Relaxed structures: P41212 TeO2(110) on I41/a SrZnF4(112)

1 cell of TeO2(110) on 1 of SrZnF4(112), with [1-10] along [11-1]; the film is strained by +2.7% and +1.0% in the plane and +0.2% along its normal. The learned potential PET-MAD placed the film on the substrate, for up to three pairs of terminations. DFT then relaxed up to 6 Å on each side of the interface, with the rest of the substrate held and the rest of the film rigid, and the same atoms of each slab alone.

The interface (48 F, 48 O, 12 Sr, 24 Te and 12 Zn atoms), relaxed in r2SCAN+rVV10:
144
Lattice="6.9337 0 0 0 7.6744 0 0 0 53.76" pbc="T T F"
F 0.668 4.002 6.817
F 1.486 0.562 6.863
F 3.843 6.045 6.91
F 4.163 1.636 7.298
Zn 3.116 7.642 7.625
Sr 6.605 1.849 7.706
Sr 3.053 3.898 7.683
Zn 6.704 5.424 7.966
F 5.428 4.032 8.229
F 6.085 7.189 8.405
F 1.585 5.677 8.574
F 1.681 2.374 9.024
F 3.295 7.492 9.57
F 5.974 2.141 10.071
F 3.553 4.119 10.146
F 6.376 5.351 10.498
Zn 1.922 1.928 10.869
Zn 5.301 3.761 10.854
Sr 1.916 5.789 10.93
Sr 5.368 7.614 10.857
F 0.879 0.327 11.176
F 3.632 1.596 11.671
F 1.25 3.528 11.709
F 3.974 6.078 12.187
F 5.429 3.515 12.781
F 5.771 0.322 13.297
F 1.22 6.066 13.259
F 1.576 1.609 13.796
Zn 0.563 0 14.082
Sr 4.03 1.919 14.082
Sr 0.563 3.837 14.082
Zn 4.03 5.756 14.082
F 3.017 4.147 14.369
F 5.755 5.434 14.868
F 3.373 7.365 14.905
F 6.098 2.241 15.383
F 0.618 7.352 15.977
F 3.343 2.228 16.455
F 0.961 4.159 16.493
F 3.7 5.446 16.992
Sr 2.687 0 17.278
Zn 6.153 1.919 17.278
Zn 2.687 3.837 17.278
Sr 6.153 5.756 17.278
F 5.14 0.31 17.565
F 0.945 1.596 18.064
F 5.497 3.528 18.102
F 1.288 6.078 18.579
F 2.742 3.515 19.173
F 3.04 0.22 19.693
F 5.469 6.093 19.693
F 5.846 1.583 20.136
Zn 4.781 0.034 20.468
Sr 1.353 1.888 20.475
Sr 4.861 3.838 20.502
Zn 1.342 5.745 20.452
F 0.357 4.123 20.679
F 3.055 5.385 21.257
F 0.68 7.295 21.377
F 3.52 2.112 21.626
F 4.741 7.489 22.413
F 0.58 2.128 22.765
F 5.325 4.264 22.972
Zn 3.757 1.513 23.454
F 0.872 5.339 23.597
Sr 3.306 5.558 23.639
Sr 6.889 7.615 23.722
Zn 6.907 3.564 23.917
F 2.428 0.195 23.99
F 2.861 3.134 24.111
F 5.421 1.84 24.353
F 5.038 6.555 24.998
O 0.666 3.418 25.745
O 3.157 4.772 26.156
Te 2.315 2.977 26.435
Te 4.961 5.205 26.884
O 4.309 6.631 27.854
O 4.636 3.69 27.974
O 1.687 3.178 28.264
O 0.982 0.316 28.376
O 3.517 1.223 29.345
Te 1.34 1.654 29.538
O 6.246 2.134 29.558
Te 4.673 7.505 29.801
O 6.24 5.005 29.896
Te 5.049 3.543 29.981
Te 1.49 5.673 30.023
O 3.442 6.181 30.422
O 1.808 4.226 31.19
O 0.918 7.046 31.185
O 4.63 0.43 31.826
O 5.506 3.26 32.035
O 0.158 1.318 32.881
O 2.935 2.232 32.893
Te 5.016 1.771 33.085
Te 1.781 3.692 33.265
Te 1.312 7.533 33.257
Te 5.011 5.61 33.438
O 2.935 5.153 33.64
O 0.16 6.071 33.626
O 5.401 4.157 34.59
O 4.632 7.078 34.575
O 1.155 0.318 35.316
O 1.93 3.236 35.328
O 3.625 1.318 36.264
O 6.402 2.232 36.276
Te 1.549 1.771 36.468
Te 5.248 3.692 36.648
Te 4.779 7.533 36.64
Te 1.544 5.61 36.821
O 6.402 5.153 37.023
O 3.627 6.071 37.008
O 1.935 4.157 37.973
O 1.165 7.078 37.957
O 4.622 0.318 38.699
O 5.396 3.236 38.71
O 0.158 1.318 39.646
O 2.935 2.232 39.658
Te 5.016 1.771 39.85
Te 1.781 3.692 40.031
Te 1.312 7.533 40.022
Te 5.011 5.61 40.204
O 2.935 5.153 40.406
O 0.16 6.071 40.391
O 4.602 7.093 41.305
O 5.391 4.238 41.452
O 1.179 0.396 42.068
O 2.061 3.228 42.095
O 6.467 2.304 42.986
O 3.661 1.209 43.194
Te 1.563 1.814 43.274
Te 4.825 7.405 43.392
Te 5.212 3.644 43.494
Te 1.57 5.436 43.615
O 3.619 5.979 43.657
O 6.379 5.033 43.987
O 1.994 4.13 44.794
O 1.205 7.066 44.801
O 5.234 2.763 45.511
O 4.862 7.497 45.517
O 2.745 1.294 46.39
Te 4.912 1.324 46.625
Te 1.566 7.52 46.627
O 0.08 0.934 46.931

The strained slab of P41212 TeO2(110) alone (48 O and 24 Te atoms), relaxed in r2SCAN+rVV10:
72
Lattice="6.9337 0 0 0 7.6744 0 0 0 33.6" pbc="T T F"
O 3.05 4.734 6.544
Te 1.561 3.663 6.827
Te 5.14 5.142 6.84
O 0.373 5.093 7.008
O 4.839 6.584 7.939
O 5.21 3.654 7.95
O 1.133 0.304 8.611
O 1.882 3.208 8.649
O 3.676 1.169 9.468
Te 1.543 1.569 9.821
O 6.438 2.12 9.803
Te 4.84 7.462 9.966
Te 5.236 3.545 10.07
Te 1.566 5.616 10.183
O 6.401 5.016 10.256
O 3.594 6.119 10.449
O 1.069 7.036 11.343
O 1.956 4.208 11.375
O 4.667 0.381 11.998
O 5.454 3.225 12.139
O 0.188 1.295 13.037
O 2.964 2.209 13.049
Te 5.046 1.748 13.241
Te 1.811 3.669 13.421
Te 1.341 7.51 13.413
Te 5.041 5.587 13.595
O 2.964 5.13 13.796
O 0.189 6.048 13.782
O 5.431 4.134 14.746
O 4.661 7.056 14.731
O 1.185 0.295 15.472
O 1.959 3.213 15.484
O 3.655 1.295 16.42
O 6.431 2.209 16.432
Te 1.579 1.748 16.624
Te 5.278 3.669 16.804
Te 4.808 7.51 16.796
Te 1.574 5.587 16.977
O 6.431 5.13 17.179
O 3.656 6.048 17.165
O 1.964 4.134 18.129
O 1.194 7.056 18.114
O 4.652 0.295 18.855
O 5.426 3.213 18.867
O 0.188 1.295 19.802
O 2.964 2.209 19.815
Te 5.046 1.748 20.007
Te 1.811 3.669 20.187
Te 1.341 7.51 20.179
Te 5.041 5.587 20.36
O 0.189 6.048 20.547
O 2.964 5.13 20.562
O 4.632 7.07 21.461
O 5.42 4.215 21.608
O 1.208 0.374 22.225
O 2.09 3.205 22.251
O 6.497 2.282 23.142
O 3.691 1.187 23.35
Te 1.592 1.792 23.43
Te 4.854 7.382 23.548
Te 5.241 3.622 23.65
Te 1.599 5.414 23.771
O 3.648 5.956 23.813
O 6.408 5.01 24.143
O 2.024 4.107 24.95
O 1.235 7.044 24.958
O 5.263 2.74 25.667
O 4.892 7.474 25.673
O 2.775 1.271 26.547
Te 4.942 1.302 26.782
Te 1.596 7.498 26.783
O 0.109 0.912 27.087

The interface (48 F, 48 O, 12 Sr, 24 Te and 12 Zn atoms), relaxed in r2SCAN+rVV10:
144
Lattice="6.9337 0 0 0 7.6744 0 0 0 53.76" pbc="T T F"
F 0.668 4.002 6.612
F 1.486 0.562 6.657
F 3.843 6.045 6.705
F 4.163 1.636 7.093
Zn 3.116 7.642 7.42
Sr 6.605 1.849 7.501
Sr 3.053 3.898 7.478
Zn 6.704 5.424 7.761
F 5.428 4.032 8.024
F 6.085 7.189 8.2
F 1.585 5.677 8.369
F 1.681 2.374 8.819
F 3.295 7.492 9.365
F 5.974 2.141 9.866
F 3.553 4.119 9.941
F 6.376 5.351 10.293
Zn 5.301 3.761 10.649
Zn 1.922 1.928 10.664
Sr 1.916 5.789 10.725
Sr 5.368 7.614 10.652
F 0.879 0.327 10.971
F 3.632 1.596 11.466
F 1.25 3.528 11.504
F 3.974 6.078 11.982
F 5.429 3.515 12.576
F 5.771 0.322 13.092
F 1.22 6.066 13.054
F 1.576 1.609 13.591
Zn 0.563 0 13.877
Sr 4.03 1.919 13.877
Sr 0.563 3.837 13.877
Zn 4.03 5.756 13.877
F 3.017 4.147 14.164
F 5.755 5.434 14.662
F 3.373 7.365 14.7
F 6.098 2.241 15.178
F 0.618 7.352 15.772
F 3.343 2.228 16.25
F 0.961 4.159 16.288
F 3.7 5.446 16.787
Sr 2.687 0 17.073
Zn 6.153 1.919 17.073
Zn 2.687 3.837 17.073
Sr 6.153 5.756 17.073
F 5.14 0.31 17.36
F 0.945 1.596 17.859
F 5.497 3.528 17.896
F 1.288 6.078 18.374
F 2.742 3.515 18.968
F 5.438 6.074 19.441
F 3.06 0.291 19.485
F 5.818 1.593 20.002
Zn 4.782 0.001 20.276
Sr 1.333 1.917 20.264
Sr 4.819 3.843 20.275
Zn 1.356 5.737 20.261
F 0.329 4.136 20.495
F 3.035 5.369 21.108
F 0.702 7.342 21.097
F 3.422 2.202 21.521
F 4.789 7.307 22.152
F 0.744 2.211 22.683
F 5.273 4.255 22.666
F 0.984 5.398 23.226
Zn 3.459 1.841 23.396
Sr 6.905 7.627 23.421
Sr 3.44 5.625 23.516
Zn 6.895 3.757 23.582
F 2.457 0.256 23.93
F 5.27 1.72 23.983
F 2.801 3.382 24.321
F 5.328 6.453 24.791
O 0.001 3.65 25.495
O 6.792 0.872 26.243
Te 4.843 0.455 26.445
Te 1.018 2.437 26.396
O 4.325 1.852 27.587
O 5.091 6.737 27.628
O 0.518 2.876 28.168
O 1.453 5.706 28.277
O 3.094 3.686 29.151
O 5.91 4.688 29.327
Te 1.074 4.369 29.429
Te 4.281 2.315 29.645
Te 4.727 6.11 29.627
Te 1 0.318 29.814
O 3.102 0.854 29.912
O 5.916 7.489 30.152
O 0.613 1.746 30.984
O 1.477 6.58 30.977
O 3.98 2.776 31.699
O 4.763 5.624 31.684
O 6.479 3.737 32.671
O 2.322 4.651 32.659
Te 4.398 4.198 32.863
Te 0.699 2.277 33.043
Te 1.168 6.11 33.035
Te 4.403 0.359 33.216
O 6.479 0.816 33.418
O 2.321 7.572 33.404
O 4.012 1.812 34.368
O 4.782 6.565 34.353
O 0.551 2.732 35.105
O 1.325 5.651 35.094
O 5.789 4.651 36.041
O 3.012 3.737 36.053
Te 0.931 4.198 36.246
Te 4.166 2.277 36.426
Te 4.635 6.11 36.417
Te 0.936 0.359 36.599
O 3.012 0.816 36.801
O 5.787 7.572 36.786
O 1.315 6.565 37.735
O 0.545 1.812 37.751
O 4.017 2.732 38.488
O 4.792 5.651 38.477
O 6.479 3.737 39.436
O 2.322 4.651 39.424
Te 4.398 4.198 39.628
Te 0.699 2.277 39.809
Te 1.168 6.11 39.8
Te 4.403 0.359 39.982
O 6.479 0.816 40.184
O 2.321 7.572 40.169
O 4.045 1.81 41.146
O 4.784 6.611 41.171
O 1.326 5.563 41.842
O 0.456 2.725 41.852
O 2.932 3.654 42.821
O 5.739 4.667 42.755
Te 0.868 4.154 43.038
Te 4.114 2.229 43.24
Te 4.567 6.096 43.202
Te 0.832 0.503 43.346
O 2.936 0.788 43.458
O 5.737 7.479 43.689
O 0.484 1.854 44.514
O 1.359 6.689 44.556
O 3.817 2.664 45.328
O 4.764 5.399 45.273
O 1.992 4.636 46.148
Te 3.883 4.191 46.381
Te 1.259 6.453 46.471
O 2.756 7.2 47.133

The strained slab of P41212 TeO2(110) alone (48 O and 24 Te atoms), relaxed in r2SCAN+rVV10:
72
Lattice="6.9337 0 0 0 7.6744 0 0 0 34.56" pbc="T T F"
O 6.133 3.287 6.538
Te 0.648 2.546 7.273
Te 4.934 0.329 7.352
O 6.821 0.766 7.608
O 4.045 1.539 8.426
O 4.969 6.482 8.393
O 0.48 2.849 9.159
O 1.352 5.66 9.187
O 3.041 3.618 10.014
O 5.846 4.615 10.266
Te 1.013 4.332 10.365
Te 4.211 2.252 10.524
Te 4.671 6.051 10.482
Te 0.978 0.309 10.685
O 3.038 0.827 10.938
O 5.845 7.473 10.885
O 0.518 1.713 11.865
O 1.395 6.559 11.858
O 3.997 2.771 12.53
O 4.737 5.627 12.561
O 6.464 3.723 13.535
O 2.307 4.637 13.523
Te 4.382 4.184 13.727
Te 0.683 2.263 13.908
Te 1.153 6.097 13.899
Te 4.387 0.345 14.081
O 6.464 0.802 14.283
O 2.305 7.558 14.268
O 3.997 1.798 15.233
O 4.767 6.551 15.217
O 0.535 2.719 15.97
O 1.309 5.637 15.958
O 2.997 3.723 16.918
O 5.773 4.637 16.906
Te 0.915 4.184 17.11
Te 4.15 2.263 17.29
Te 4.62 6.097 17.282
Te 0.92 0.345 17.464
O 2.997 0.802 17.665
O 5.772 7.558 17.651
O 0.53 1.798 18.615
O 1.3 6.551 18.6
O 4.776 5.637 19.341
O 4.002 2.719 19.353
O 6.464 3.723 20.301
O 2.307 4.637 20.289
Te 4.382 4.184 20.493
Te 0.683 2.263 20.673
Te 1.153 6.097 20.665
Te 4.387 0.345 20.846
O 6.464 0.802 21.048
O 2.305 7.558 21.034
O 4.03 1.796 22.01
O 4.769 6.598 22.036
O 0.44 2.711 22.717
O 1.311 5.549 22.706
O 5.724 4.654 23.62
O 2.917 3.64 23.686
Te 0.853 4.14 23.902
Te 4.099 2.216 24.105
Te 4.552 6.082 24.067
Te 0.816 0.489 24.21
O 2.921 0.774 24.323
O 5.722 7.465 24.554
O 0.468 1.841 25.378
O 1.343 6.675 25.42
O 4.748 5.386 26.137
O 3.802 2.65 26.193
O 1.977 4.622 27.012
Te 3.867 4.177 27.245
Te 1.244 6.439 27.336
O 2.74 7.186 27.997
